Relaxed structures: amorphous SiO2/HfO2 with an oxide layer of 50% Ho and 50% Sc

Each slab has the added oxide between SiO2 below and HfO2 above. Learned potentials melted, quenched and relaxed it. DFT then relaxed only its middle, for up to 12 steps.

A slab (Hf24Ho4O108Sc4Si24), relaxed in r2SCAN:
164
Lattice="10.5 0 0 0 10.5 0 0 0 29" pbc="T T F"
O 2.996 5.014 5.081
O 5.246 6.572 5.422
O 5.366 3.873 5.482
Si 4.455 5.193 5.784
O 0.257 4.085 6.045
O 7.318 8.254 6.016
Si 1.819 4.564 6.148
O 7.016 1.911 6.22
O 10.146 8.079 6.37
Si 5.887 7.631 6.506
O 3.101 0.407 6.602
Si 5.922 2.995 6.742
O 2.465 3.141 6.67
O 1.563 6.036 6.812
O 4.772 8.794 6.759
Si 8.675 8.676 6.854
O 8.685 10.321 6.903
O 2.119 8.527 7.188
Si 8.118 1.306 7.254
Si 0.922 7.451 7.251
Si 3.418 9.474 7.335
Si 3.167 1.871 7.35
O 9.255 2.443 7.365
O 4.248 5.209 7.442
O 4.739 2.2 7.498
Si 10.026 3.853 7.499
O 6.521 4.073 7.833
O 9.201 5.213 7.899
O 6.17 6.789 7.88
O 8.483 7.932 8.28
Si 5.619 5.339 8.352
O 7.323 1.287 8.669
O 0.644 3.569 8.653
O 0.328 7.123 8.744
O 2.486 1.594 8.805
Si 9.276 6.598 8.798
O 3.622 9.763 8.938
Si 3.182 0.54 9.823
O 8.637 3.454 9.933
O 5.289 5.309 9.923
Si 8.187 1.875 9.961
O 9.796 1.444 10.076
Si 10.294 3.066 10.052
O 8.973 6.191 10.319
O 4.557 1.057 10.575
O 2.042 0.328 10.944
O 3.222 3.906 11.135
O 7.203 1.472 11.173
O 0.456 3.703 11.336
Si 4.431 5.007 11.263
Si 5.837 0.688 11.507
O 6.128 9.624 11.694
O 8.211 8.086 11.845
O 3.606 6.284 11.86
Si 8.948 6.653 11.865
Ho 1.63 5.214 12.213
O 0.045 6.958 12.336
O 3.467 9.195 12.349
O 5.324 4.305 12.427
Si 2.249 10.221 12.43
Si 6.949 8.626 12.688
Sc 3.615 2.805 12.808
O 5.345 1.372 12.913
O 8.333 5.639 12.914
O 0.919 9.445 12.963
O 6.008 7.376 13.182
O 2.616 0.973 13.432
Sc 3.969 7.697 13.411
Si 0.567 7.978 13.564
O 2.506 4.135 13.809
Ho 6.515 5.268 13.952
O 7.498 9.431 13.954
O 1.902 7.194 14.099
O 7.219 2.431 14.422
Si 5.741 1.736 14.461
O 4.617 2.885 14.729
O 9.945 8.143 14.689
O 3.804 8.795 15.123
O 4.819 5.725 15.396
Ho 3.23 0.444 15.478
O 5.423 0.582 15.48
O 8.966 0.637 15.52
Si 8.263 2.058 15.629
O 9.408 3.246 15.575
Sc 3.332 4.276 15.637
Hf 8.545 9.212 15.587
O 7.595 5.178 16.079
O 2.117 2.425 16.187
Sc 2.605 7.749 16.202
O 10.213 5.823 16.34
Si 9.106 4.681 16.354
O 6.873 8.648 16.518
O 1.76 9.678 16.529
O 2.373 5.691 16.797
O 7.372 2.172 16.989
Ho 5.806 5.948 17.401
Hf 0.811 2.392 17.589
O 9.508 8.551 17.668
O 4.495 4.008 17.763
O 4.272 7.816 17.813
O 9.619 4.025 17.863
O 9.989 0.819 17.965
O 4.97 0.653 18.134
Hf 0.844 5.734 18.074
Hf 5.885 9.178 18.093
O 1.498 7.67 18.164
Hf 0.788 9.641 18.249
Hf 5.941 2.592 18.299
O 1.96 1.1 18.578
O 1.647 3.86 18.648
O 6.876 4.462 18.676
O 6.856 7.388 18.798
O 7.465 9.836 19.203
Hf 8.627 7.965 19.36
Hf 3.426 4.384 19.549
Hf 3.56 0.547 19.607
Hf 8.774 0.811 19.576
Hf 8.558 4.088 19.607
Hf 3.191 7.649 19.566
O 7.343 2.258 19.725
O 9.572 6.031 19.707
O 2.232 9.452 19.739
O 2.095 5.95 19.829
O 4.616 5.974 19.941
O 4.445 2.514 19.985
O 4.727 9.35 20.025
O 9.908 2.54 20.056
O 9.947 9.557 20.052
O 3.484 0.752 21.678
O 8.735 0.752 21.668
O 3.485 4.231 21.677
O 8.736 4.229 21.669
O 3.497 7.741 21.673
O 8.748 7.741 21.664
O 0.765 0.743 21.874
O 6.013 0.743 21.873
O 0.765 4.236 21.875
O 6.014 4.236 21.873
O 0.775 7.739 21.864
O 6.024 7.74 21.861
Hf 10.161 9.489 22.149
Hf 4.896 2.49 22.164
Hf 10.148 2.488 22.157
Hf 4.909 5.989 22.155
Hf 10.161 5.987 22.151
Hf 4.908 9.49 22.157
Hf 7.498 7.739 23.249
Hf 2.238 0.74 23.265
Hf 7.492 0.741 23.256
Hf 2.24 4.236 23.264
Hf 7.492 4.236 23.257
Hf 2.246 7.738 23.258
O 3.534 2.491 23.646
O 8.785 2.49 23.637
O 3.543 5.988 23.628
O 8.793 5.988 23.619
O 3.542 9.492 23.629
O 8.793 9.492 23.618
O 1.091 2.488 23.687
O 6.343 2.49 23.686
O 1.101 5.992 23.682
O 6.353 5.994 23.677
O 1.101 9.486 23.68
O 6.354 9.487 23.679

A slab (Hf24Ho4O108Sc4Si24), relaxed in r2SCAN:
164
Lattice="10.5 0 0 0 10.5 0 0 0 29" pbc="T T F"
O 10.183 8.895 5.206
O 0.717 1.18 5.429
O 9.416 6.224 5.477
O 10.373 3.712 5.555
O 7.665 4.291 5.827
O 4.187 0.811 5.924
Si 0.645 10.102 5.901
O 5.076 3.48 5.969
Si 9.2 7.764 5.972
O 7.568 8.087 6.026
O 2.51 2.918 6.106
Si 9.216 4.729 6.131
O 2.205 9.547 6.057
Si 0.905 2.618 6.232
O 4.89 8.663 6.379
Si 3.995 2.358 6.498
O 5.842 6.102 6.536
Si 6.223 4.49 6.574
Si 3.746 9.859 6.597
Si 6.169 7.696 6.835
O 10.27 10.38 7.234
O 9.73 7.758 7.507
O 9.373 4.705 7.761
O 0.59 2.769 7.852
O 4.166 2.169 8.118
O 6.368 3.982 8.102
Si 9.988 9.17 8.248
O 3.679 10.112 8.217
O 6.127 0.39 8.399
O 6.428 7.874 8.458
Si 10.389 3.931 8.774
O 3.915 4.928 8.842
Si 4.596 0.791 8.88
O 0.977 9.071 8.868
O 8.571 9.499 8.925
O 1.118 4.881 9.189
Si 5.449 4.607 9.364
O 2.462 7.045 9.542
Si 7.265 10.288 9.49
Si 2.568 5.438 9.634
O 9.597 3.188 9.944
Si 6.768 7.447 9.954
O 5.953 6.024 10.081
Si 1.512 8.209 10.152
O 7.847 1.077 10.278
O 4.414 1.024 10.453
O 5.499 3.455 10.512
O 8.214 7.133 10.533
O 6.545 9.1 10.557
Si 8.998 2.078 10.95
O 0.217 7.671 10.965
O 2.791 4.982 11.137
O 2.419 9.065 11.18
Si 4.894 2.247 11.409
O 10.101 1.16 11.662
Si 9.28 7.512 11.727
O 8.163 2.986 12.02
O 6.006 1.521 12.381
O 3.752 2.84 12.36
O 8.835 8.961 12.388
Si 3.082 4.325 12.56
O 9.3 6.35 12.795
Si 2.754 9.189 12.773
Ho 6.385 9.612 13.024
O 4.21 9.807 12.976
Si 7.29 2.266 13.159
O 4.224 5.314 13.207
Sc 10.007 10.413 13.154
O 1.783 4.2 13.425
O 2.822 7.615 13.475
O 1.41 9.683 13.553
O 8.054 0.951 13.753
O 5.529 7.58 13.785
Si 4.155 6.737 13.926
O 6.713 3.22 14.309
O 9.707 3.344 14.642
Ho 9.107 5.497 14.684
O 7.369 8.956 14.931
O 9.857 7.841 15.27
Ho 1.421 3.543 15.368
O 9.647 10.408 15.38
Ho 1.528 7.669 15.481
O 3.915 6.638 15.56
O 4.271 1.005 15.743
Sc 5.364 2.654 15.707
O 3.706 3.917 15.744
Si 8.827 9.009 15.662
Hf 8.976 1.975 15.829
O 0.545 5.554 15.784
O 7.307 6.035 15.809
Sc 6.065 7.524 15.812
O 0.515 1.834 16.436
O 7.033 1.562 16.478
O 2.001 9.434 16.887
O 5.583 9.185 17.249
O 9.03 3.752 17.275
Hf 3.868 5.105 17.28
O 8.426 9.018 17.259
Hf 3.845 10.456 17.3
O 5.657 3.951 17.384
O 1.981 6.751 17.53
O 1.956 4.165 17.563
O 5.483 6.535 17.632
Hf 0.598 0.317 17.762
O 9.066 0.996 17.839
Sc 7.33 5.345 17.792
O 9.084 6.477 17.779
Hf 0.284 5.43 17.9
Hf 7.091 0.133 17.982
O 2.444 1.179 18.259
O 5.175 1.083 18.429
O 0.232 9.108 18.925
Hf 9.038 2.704 19.091
Hf 5.437 7.923 19.117
Hf 2.062 7.974 19.119
Hf 8.913 7.982 19.102
O 3.718 9.157 19.092
Hf 1.933 2.912 19.163
Hf 5.705 2.885 19.162
O 3.829 3.677 19.218
O 7.407 3.945 19.345
O 0.175 3.968 19.358
O 7.186 9.169 19.433
O 0.332 1.435 19.568
O 7.331 1.435 19.609
O 0.372 6.645 19.611
O 3.741 6.644 19.61
O 7.245 6.653 19.561
O 2.039 2.528 21.241
O 5.538 2.525 21.241
O 9.045 2.53 21.242
O 2.037 7.777 21.239
O 5.542 7.774 21.237
O 9.049 7.779 21.24
O 2.04 0 21.44
O 9.041 0 21.439
O 2.035 5.25 21.438
O 5.538 5.247 21.434
O 9.039 5.25 21.434
O 5.539 10.498 21.435
Hf 0.29 1.115 21.727
Hf 3.788 1.114 21.726
Hf 7.288 1.112 21.726
Hf 0.288 6.367 21.723
Hf 3.786 6.362 21.719
Hf 7.287 6.362 21.722
Hf 2.035 3.777 22.826
Hf 5.536 3.776 22.826
Hf 9.038 3.779 22.826
Hf 2.039 9.026 22.826
Hf 5.539 9.024 22.824
Hf 9.042 9.028 22.828
O 0.289 2.486 23.199
O 3.787 2.481 23.199
O 7.285 2.481 23.197
O 3.787 4.922 23.247
O 7.287 4.923 23.248
O 0.289 7.733 23.2
O 3.79 7.729 23.193
O 7.29 7.731 23.193
O 0.285 4.928 23.253
O 0.291 10.176 23.256
O 3.791 10.171 23.251
O 7.287 10.172 23.252

A slab (Hf24Ho4O108Sc4Si24), relaxed in r2SCAN:
164
Lattice="10.5 0 0 0 10.5 0 0 0 29" pbc="T T F"
O 1.71 0.561 5.189
O 2.025 3.406 5.317
O 8.828 3.955 5.628
O 2.77 6.049 5.579
O 9.518 6.581 5.569
O 4.935 7.755 5.692
O 2.35 8.626 5.697
O 10.242 9.147 5.663
Si 1.447 2 5.91
O 10.325 1.927 6.033
Si 1.227 9.735 6.033
O 7.623 1.511 6.138
Si 3.375 7.465 6.148
O 7.717 8.217 6.244
Si 2.111 4.739 6.293
Si 8.882 2.516 6.405
Si 9.522 5.212 6.412
Si 9.323 7.994 6.351
Si 6.15 8.318 6.664
O 0.576 4.932 6.791
O 5.924 9.937 6.756
Si 6.875 0.625 7.304
O 2.175 1.933 7.368
O 3.033 4.495 7.589
O 1.116 10.161 7.622
O 8.635 5.38 7.779
O 3.365 7.484 7.773
O 9.944 7.774 7.858
O 8.842 2.826 8.003
O 5.944 7.46 8.044
O 8.086 10.448 8.149
O 5.98 1.523 8.296
Si 1.67 0.915 8.52
Si 8.258 4.146 8.755
Si 4.543 7.228 8.862
Si 0.247 8.675 8.922
O 6.67 3.954 8.978
Si 3.356 4.58 9.162
O 0.662 1.741 9.417
Si 5.671 2.694 9.378
O 4.134 3.174 9.38
O 4.423 5.763 9.463
O 2.725 0.234 9.569
O 1.359 7.918 9.748
O 9.912 9.711 9.75
Si 8.437 10.436 9.779
O 4.634 8.349 9.975
O 2.069 4.729 10.068
O 8.961 4.109 10.209
O 8.594 1.39 10.493
O 7.47 9.475 10.621
O 5.865 2.046 10.811
Ho 1.39 2.971 11.001
Si 2.704 0.177 11.258
Si 8.784 2.785 11.3
O 7.958 6.947 11.335
Si 1.584 7.998 11.454
Si 4.437 8.491 11.561
O 1.522 9.61 11.689
Si 7.437 8.353 11.848
O 4.087 10.036 11.793
O 3.116 7.561 11.872
O 2.526 1.567 11.963
O 10.109 3.141 12.114
Ho 9.404 5.603 12.062
O 0.414 7.153 12.102
O 7.564 3.252 12.221
Si 6.148 2.383 12.397
O 5.824 8.251 12.37
O 6.52 0.98 13.063
O 5.055 3.32 13.065
O 8.161 8.906 13.177
O 9.173 5.532 14.046
Sc 6.461 9.985 14.274
Sc 4.034 3.856 14.669
Ho 9.76 8.179 14.724
O 2.049 3.783 14.764
O 1.126 7.151 14.965
O 4.848 10.306 15.371
O 10.297 2.026 15.573
Si 8.869 5.353 15.632
O 6.85 1.393 15.831
O 7.728 9.442 15.786
O 4.152 2.317 15.906
Hf 1.694 5.579 15.865
O 8.429 6.933 15.92
O 3.75 5.288 16.007
O 10.381 9.843 15.968
Hf 8.899 0.803 16.084
Sc 1.662 2.169 16.081
Si 5.275 1.147 16.194
O 7.672 4.453 16.176
O 10.305 4.91 16.324
Hf 7.36 8.083 17.307
O 1.823 3.298 17.715
O 2.017 0.662 17.779
O 5.057 0.844 17.797
O 6.091 6.315 17.779
O 9.321 0.709 17.946
O 1.853 5.865 17.926
O 2.134 8.564 17.889
O 5.453 8.708 17.865
O 9.225 8.543 17.968
Ho 3.793 4.483 18.132
Hf 0.396 9.691 18.115
Hf 7.307 4.693 18.186
O 8.976 5.936 18.282
Hf 3.777 9.673 18.319
O 5.788 3.416 18.433
Sc 0.081 4.525 18.485
O 8.754 3.346 18.561
Hf 1.973 1.911 19.493
Hf 2.082 7.13 19.519
O 7.342 8.134 19.485
Hf 5.38 1.828 19.581
Hf 9.156 1.769 19.636
Hf 5.559 7.175 19.593
O 3.64 2.962 19.711
Hf 9.228 7.289 19.666
O 3.802 8.31 19.811
O 0.454 8.362 19.753
O 0.341 0.448 19.945
O 0.357 3.013 19.856
O 3.839 5.798 19.886
O 3.774 0.438 19.979
O 7.244 1.018 19.991
O 7.064 5.58 20.099
O 0.349 5.821 20.076
O 2.025 1.665 21.699
O 5.526 1.672 21.704
O 9.019 1.669 21.693
O 2.034 6.913 21.694
O 5.541 6.92 21.698
O 9.024 6.915 21.689
O 2.031 4.386 21.895
O 5.53 4.392 21.901
O 9.029 4.386 21.89
O 2.033 9.638 21.886
O 5.531 9.642 21.893
O 9.027 9.641 21.883
Hf 0.278 0.253 22.172
Hf 3.781 0.256 22.184
Hf 7.278 0.26 22.178
Hf 0.28 5.499 22.176
Hf 3.781 5.504 22.183
Hf 7.283 5.507 22.18
Hf 2.026 2.915 23.286
Hf 5.527 2.922 23.291
Hf 9.026 2.916 23.282
Hf 2.032 8.167 23.277
Hf 5.536 8.169 23.283
Hf 9.03 8.168 23.273
O 0.271 1.619 23.647
O 0.28 6.871 23.642
O 3.773 1.622 23.66
O 7.279 1.627 23.656
O 0.278 4.062 23.71
O 3.775 4.065 23.715
O 7.28 4.07 23.711
O 3.786 6.872 23.653
O 7.29 6.876 23.655
O 0.281 9.313 23.697
O 3.781 9.313 23.707
O 7.283 9.319 23.704

A slab (Hf24Ho4O108Sc4Si24), relaxed in r2SCAN:
164
Lattice="10.5 0 0 0 10.5 0 0 0 29" pbc="T T F"
O 8.546 9.016 5.148
O 9.991 1.163 5.345
O 8.214 6.169 5.378
O 1.482 3.083 5.773
O 9.409 3.753 5.791
Si 7.879 7.685 5.912
Si 9.007 10.452 5.9
O 6.736 4.058 5.974
O 7.59 0.715 6.116
Si 10.462 2.546 6.134
O 2.165 5.665 6.057
O 6.249 7.796 6.067
Si 8.198 4.75 6.221
O 4.088 3.887 6.394
O 3.49 7.952 6.36
Si 2.477 4.132 6.541
O 5.176 10.099 6.583
Si 4.969 8.501 6.805
Si 5.566 3.624 7.022
Si 2.273 7.023 6.955
O 0.841 7.789 7.004
Si 6.334 0.602 7.135
O 9.816 9.944 7.225
O 5.664 2.043 7.335
O 8.616 7.689 7.349
O 10.492 2.224 7.717
Si 10.016 8.405 7.726
O 8.33 4.993 7.837
O 2.137 4.033 8.126
O 5.89 4.426 8.421
O 4.992 8.235 8.394
O 6.987 0.029 8.5
O 2.608 6.528 8.48
Si 7.31 4.896 9.102
Si 0.001 1.736 9.246
O 10.296 8.203 9.246
Si 1.941 5.161 9.283
O 0.759 0.318 9.369
O 8.948 1.475 9.591
O 2.567 9.119 9.629
Si 4.184 8.949 9.7
O 0.438 5.468 9.806
O 6.728 6.188 9.824
Si 7.829 0.371 9.857
O 4.7 10.473 9.957
O 8.454 4.442 10.235
O 0.732 2.727 10.278
Ho 4.759 6.02 10.427
O 2.918 4.676 10.485
O 8.403 9.503 10.538
Si 1.535 10.013 10.537
Si 9.646 8.46 10.682
Si 9.649 5.415 10.82
O 6.831 1.149 10.864
O 4.464 7.983 10.922
Si 5.314 0.754 11.227
O 9.231 6.978 11.175
Sc 2.332 2.536 11.359
O 0.438 9.137 11.432
O 4.521 2.158 11.526
O 2.244 0.547 11.558
O 10.031 4.856 12.305
O 5.217 5.278 12.48
O 5.45 10.28 12.517
O 6.351 7.697 12.825
Ho 4.812 3.319 13.289
O 7.631 5.443 13.299
Si 5.396 8.902 13.346
O 2.587 3.012 13.37
Si 6.223 6.196 13.419
O 9.088 0.922 13.679
Si 9.144 5.01 13.658
O 3.883 8.442 13.664
O 6.566 2.267 13.909
Si 8.167 2.134 14.241
O 8.992 3.517 14.279
O 3.867 1.063 14.472
Sc 2.689 9.725 14.546
Si 2.568 2.079 14.729
O 9.739 6.057 14.721
O 1.325 1.05 14.876
O 5.631 6.215 14.928
O 5.985 9.238 14.885
O 0.824 9.007 15.004
Hf 9.978 0.131 15.316
Ho 5.796 0.752 15.653
O 8.029 1.581 15.776
O 8.905 9.028 15.847
O 1.844 6.168 15.918
Hf 0.211 7.306 15.891
O 2.983 2.941 15.998
Sc 5.065 7.735 16.061
O 3.6 9.194 16.22
O 9.779 0.501 17.362
O 4.646 1.235 17.419
O 6.938 0.249 17.641
O 9.332 7.204 17.573
O 6.673 7.678 17.592
O 9.352 4.189 17.733
Hf 2.506 5.757 17.731
Hf 8.245 9.199 17.731
Ho 8.247 2.287 17.847
O 1.477 3.983 17.836
O 6.796 4.091 17.778
O 1.303 7.7 17.765
O 1.961 0.579 17.875
O 4.085 7.158 17.949
Hf 2.99 2.44 18.028
Sc 2.793 9.187 18.05
O 4.002 4.404 18.203
Hf 8.123 5.661 18.183
Hf 0.413 0.539 19.176
Hf 5.559 0.619 19.172
O 9.6 9.288 19.22
O 4.413 9.435 19.215
Hf 5.562 3.906 19.333
Hf 0.187 3.98 19.334
Hf 5.541 7.749 19.333
O 9.738 2.192 19.408
Hf 0.133 7.542 19.422
O 4.393 2.263 19.592
O 1.594 5.882 19.64
O 6.89 2.244 19.652
O 1.668 2.318 19.723
O 9.511 5.779 19.657
O 6.564 5.851 19.679
O 6.893 9.225 19.698
O 1.539 9.249 19.763
O 3.33 0.539 21.332
O 8.582 0.541 21.341
O 3.329 4.043 21.334
O 8.579 4.044 21.341
O 3.331 7.541 21.332
O 8.582 7.54 21.34
O 0.802 0.546 21.532
O 6.054 0.548 21.532
O 0.801 4.046 21.529
O 6.053 4.047 21.532
O 0.803 7.545 21.531
O 6.055 7.547 21.534
Hf 1.916 2.297 21.817
Hf 7.168 2.297 21.824
Hf 1.917 5.796 21.817
Hf 7.169 5.796 21.826
Hf 1.918 9.296 21.817
Hf 7.17 9.297 21.825
Hf 4.581 0.545 22.918
Hf 9.834 0.545 22.924
Hf 4.582 4.045 22.918
Hf 9.834 4.045 22.923
Hf 4.582 7.546 22.919
Hf 9.834 7.545 22.923
O 0.48 2.297 23.345
O 3.287 2.294 23.288
O 5.728 2.296 23.345
O 8.538 2.297 23.297
O 0.481 5.795 23.344
O 3.289 5.797 23.289
O 5.728 5.795 23.346
O 8.539 5.797 23.299
O 0.48 9.297 23.344
O 3.288 9.293 23.29
O 5.728 9.298 23.345
O 8.54 9.293 23.298

A slab (Hf24Ho4O108Sc4Si24), relaxed in r2SCAN:
164
Lattice="10.5 0 0 0 10.5 0 0 0 29" pbc="T T F"
O 1.194 2.421 5.165
O 9.444 0.815 5.525
O 1.853 4.984 5.548
O 3.773 2.955 5.59
O 1.628 7.661 5.643
O 5.391 8.342 5.799
O 7.312 9.922 5.824
O 5.031 0.62 5.939
Si 2.246 3.444 5.883
O 3.962 6.274 5.869
O 1.341 10.381 5.944
Si 0.433 1.247 5.987
O 9.752 8.802 6.114
Si 2.404 6.354 6.238
O 6.418 5.698 6.37
Si 0.856 8.887 6.381
Si 5.823 9.786 6.413
Si 8.786 10.09 6.377
Si 4.861 2.137 6.497
O 6.269 3.005 6.509
Si 5.295 6.881 6.513
O 9.858 5.707 7.188
Si 6.443 4.4 7.362
O 0.125 1.775 7.49
O 2.088 3.343 7.482
O 2.34 6.485 7.867
O 4.353 1.982 8.049
O 1.108 8.76 7.979
O 5.719 9.681 8.041
O 8.699 10.322 7.992
O 5.27 7.155 8.115
Si 9.395 4.726 8.249
O 5.158 4.375 8.358
O 7.704 4.504 8.393
Si 0.986 2.712 8.47
Si 1.553 7.498 8.88
Si 5.941 8.342 8.97
O 0.121 3.906 9.118
Si 4.831 3.023 9.176
O 7.542 8.32 9.322
Si 8.357 9.747 9.454
O 1.508 1.719 9.614
O 6.176 2.599 9.918
O 0.459 6.875 9.9
O 2.701 8.143 9.873
O 7.448 0.356 10.165
O 3.665 2.965 10.276
O 3.538 0.183 10.405
O 5.2 8.63 10.362
O 9.577 9.489 10.529
Si 2.804 1.607 10.551
Si 3.66 9.067 10.721
Si 6.97 1.674 10.945
O 8.27 2.662 11.284
Ho 10.183 7.196 11.922
O 2.318 1.811 12.064
O 0.262 3.504 12.075
O 1.032 9.069 12.103
Si 10.151 9.924 12.072
O 10.098 1.027 12.328
O 6.181 1.212 12.251
Si 9.488 2.514 12.317
O 3.726 8.929 12.327
Si 1.654 3.068 12.81
O 2.586 4.354 12.933
O 8.184 6.585 12.97
Sc 5.208 10.194 13.068
O 5.261 4.345 13.194
O 9.271 9.119 13.303
O 8.895 3.019 13.725
Ho 7.275 4.66 13.702
Si 3.874 4.925 13.715
O 0.696 6.743 13.681
O 3.791 6.555 13.832
O 6.502 8.885 13.821
Ho 2.228 8.312 13.911
O 3.695 0.513 13.973
Si 7.492 7.658 14.091
O 1.389 2.356 14.271
O 1.243 10.319 14.615
Si 2.343 0.998 14.679
O 6.459 6.481 14.742
Sc 9.874 9.675 15.23
O 3.807 4.696 15.393
O 8.503 7.906 15.426
Hf 9.776 3.004 15.629
O 0.55 4.541 15.591
Sc 10.421 6.446 15.591
O 9.167 1.036 15.704
O 8.18 4.396 15.669
Hf 4.703 6.564 15.749
O 0.846 8.195 15.87
O 3.579 8.186 15.909
O 2.882 1.474 16.107
Ho 2.264 4.411 17.05
O 9.327 9.569 17.276
O 0.878 2.636 17.415
O 6.46 2.781 17.443
O 8.996 6.24 17.417
O 1.104 6.289 17.407
O 6.33 6.468 17.363
Sc 8.023 0.953 17.49
O 8.923 2.912 17.499
Hf 2.287 8.002 17.509
O 6.71 9.724 17.466
O 3.724 6.087 17.615
Hf 7.981 8.046 17.619
Hf 7.672 4.536 17.693
O 1.608 9.91 17.799
Hf 2.432 1.313 17.986
O 3.463 3.14 18.383
O 4.202 0.76 18.715
O 4.063 8.314 18.759
Hf 5.274 2.615 18.983
Hf 5.134 6.511 19.02
Hf 5.467 9.776 19.038
Hf 10.458 9.77 19.032
O 9.268 0.953 19.065
Hf 10.252 2.842 19.099
Hf 10.349 6.217 19.056
O 9.22 8.044 19.225
O 6.147 4.61 19.332
O 8.999 4.573 19.305
O 6.563 1.022 19.542
O 1.107 4.529 19.451
O 1.251 7.944 19.46
O 6.547 7.969 19.488
O 1.19 1.142 19.607
O 0.048 2.788 21.168
O 5.298 2.787 21.169
O 0.047 6.29 21.166
O 5.297 6.29 21.168
O 0.047 9.79 21.166
O 5.297 9.787 21.166
O 2.576 2.781 21.364
O 7.826 2.783 21.364
O 2.576 6.28 21.363
O 7.826 6.28 21.366
O 2.576 9.781 21.363
O 7.826 9.781 21.363
Hf 1.464 8.031 21.65
Hf 1.462 1.031 21.652
Hf 6.713 1.031 21.651
Hf 1.463 4.531 21.651
Hf 6.713 4.533 21.653
Hf 6.713 8.031 21.652
Hf 4.049 2.78 22.753
Hf 9.3 2.782 22.753
Hf 4.048 6.28 22.753
Hf 9.299 6.281 22.752
Hf 4.049 9.78 22.751
Hf 9.299 9.781 22.752
O 0.094 1.036 23.125
O 5.344 1.033 23.124
O 0.094 4.537 23.122
O 5.344 4.535 23.124
O 0.095 8.036 23.122
O 5.344 8.036 23.125
O 2.904 1.03 23.178
O 8.154 1.031 23.176
O 2.903 4.53 23.178
O 8.154 4.531 23.18
O 2.903 8.03 23.176
O 8.154 8.031 23.177

A slab (Hf24Ho4O108Sc4Si24), relaxed in r2SCAN:
164
Lattice="10.5 0 0 0 10.5 0 0 0 29" pbc="T T F"
O 4.05 3.231 5.321
O 6.595 4.036 5.393
O 1.349 4.02 5.573
O 7.47 6.649 5.584
O 6.12 1.372 5.73
O 5.039 7.69 5.739
O 3.249 5.728 5.803
Si 5.555 2.891 5.905
O 6.96 9.418 5.94
O 9.084 4.483 5.992
Si 2.902 4.169 6.053
Si 7.578 5.099 6.157
Si 6.583 7.89 6.22
O 8.576 0.774 6.412
Si 0.034 3.964 6.558
Si 3.808 7.034 6.568
Si 7.029 0.372 6.666
O 2.605 8.134 6.677
O 0.008 2.388 6.945
O 0.534 10.145 6.909
Si 9.966 0.881 7.222
O 5.448 2.96 7.512
O 2.979 3.756 7.644
Si 1.488 8.949 7.563
O 0.316 5.029 7.749
O 6.995 5.216 7.693
O 6.71 7.757 7.844
O 4.504 6.445 7.941
O 0.514 7.755 8.119
O 6.599 0.377 8.291
Si 6.077 6.374 8.411
Si 4.164 3.02 8.469
O 2.411 9.719 8.649
O 9.461 0.794 8.752
Si 0.559 6.25 8.76
O 3.743 1.508 8.877
O 1.98 6 9.532
Si 2.649 0.544 9.578
O 1.27 1.402 9.745
O 4.196 4.079 9.735
O 9.618 6.185 9.669
Si 6.728 0.104 9.869
O 6.681 6.248 9.915
O 8.031 4.013 10.018
Si 10.265 1.013 10.143
O 5.348 9.845 10.195
Si 8.201 5.617 10.261
O 6.926 1.64 10.35
Si 2.945 4.965 10.451
O 7.836 9.766 10.71
O 9.523 2.215 11.017
Si 7.923 2.718 10.981
O 3.096 0.142 11.064
O 10.277 10.248 11.124
O 1.948 3.976 11.161
O 3.879 5.896 11.474
Si 4.469 9.939 11.552
O 8.111 5.761 11.865
Si 8.931 9.78 11.932
O 4.14 8.481 12.105
O 7.249 2.998 12.426
O 5.325 0.322 12.587
O 9.174 8.381 12.606
Ho 0.776 3.071 12.688
Si 3.816 7.028 12.702
Ho 6.206 5.006 12.815
O 8.502 0.418 13.072
O 1.368 1.152 13.35
Sc 9.187 6.599 13.315
O 2.386 6.989 13.417
O 0.054 5.097 13.54
O 5.02 6.591 13.701
Hf 6.064 1.688 13.786
O 5.174 3.459 13.991
O 2.381 3.742 14.039
O 9.565 2.659 14.227
Si 9.003 1.152 14.488
O 7.383 5.394 14.568
Hf 1.817 5.511 14.619
Si 1.324 0.586 14.834
O 4.565 1.227 15.053
O 10.206 0.345 15.224
O 7.528 1.442 15.217
O 2.198 9.775 15.186
O 9.528 6.76 15.265
Hf 3.739 3.126 15.497
Ho 9.162 4.411 15.485
O 3.565 5.263 15.714
O 7.862 8.9 15.749
O 1.946 1.794 15.873
Ho 5.563 6.127 16.021
Sc 4.025 9.958 15.958
O 0.718 4.957 16.227
Si 8.87 7.793 16.289
O 5.159 8.253 16.378
O 5.433 3.274 16.882
O 5.525 0.263 17.364
O 8.316 3.494 17.352
O 7.824 7.054 17.409
O 10.031 8.197 17.353
O 2.982 3.523 17.541
Hf 6.873 1.96 17.64
Hf 6.716 9.073 17.552
O 7.99 0.219 17.698
O 2.984 10.476 17.654
O 2.337 7.125 17.819
Hf 1.771 1.791 17.941
Hf 1.659 5.229 17.986
O 0.406 0.391 18.159
Sc 1.394 8.952 18.203
O 5.105 5.634 18.279
O 0.558 3.252 18.545
Hf 4.459 3.83 18.921
O 10.468 5.659 18.907
Hf 9.195 7.214 19.146
O 5.324 8.808 19.069
Hf 4.322 0.103 19.185
O 5.572 2.066 19.206
Hf 9.236 3.843 19.151
Sc 3.997 7.206 19.152
Hf 9.294 10.479 19.206
O 8.35 1.956 19.547
O 7.945 8.887 19.503
O 2.937 1.79 19.589
O 2.942 5.233 19.625
O 8.087 5.439 19.672
O 0.02 8.794 19.651
O 2.864 8.999 19.677
O 4.055 0.159 21.278
O 9.303 0.16 21.271
O 4.052 3.655 21.279
O 9.301 3.657 21.274
O 4.05 7.154 21.272
O 9.299 7.155 21.267
O 1.525 0.158 21.472
O 6.772 0.155 21.469
O 1.522 3.656 21.473
O 6.771 3.654 21.471
O 1.518 7.156 21.462
O 6.769 7.155 21.461
Hf 7.886 8.905 21.748
Hf 2.639 1.908 21.763
Hf 7.887 1.905 21.756
Hf 2.635 5.408 21.756
Hf 7.886 5.406 21.75
Hf 2.636 8.905 21.754
Hf 0.049 0.155 22.859
Hf 5.3 0.153 22.863
Hf 0.047 3.656 22.862
Hf 5.299 3.654 22.864
Hf 0.047 7.155 22.854
Hf 5.299 7.153 22.857
O 4.001 1.908 23.242
O 9.25 1.908 23.234
O 4 5.409 23.234
O 9.248 5.411 23.23
O 4.002 8.904 23.229
O 9.251 8.907 23.224
O 1.192 1.906 23.286
O 6.444 1.902 23.283
O 1.191 5.409 23.28
O 6.444 5.406 23.278
O 1.193 8.903 23.279
O 6.445 8.901 23.279
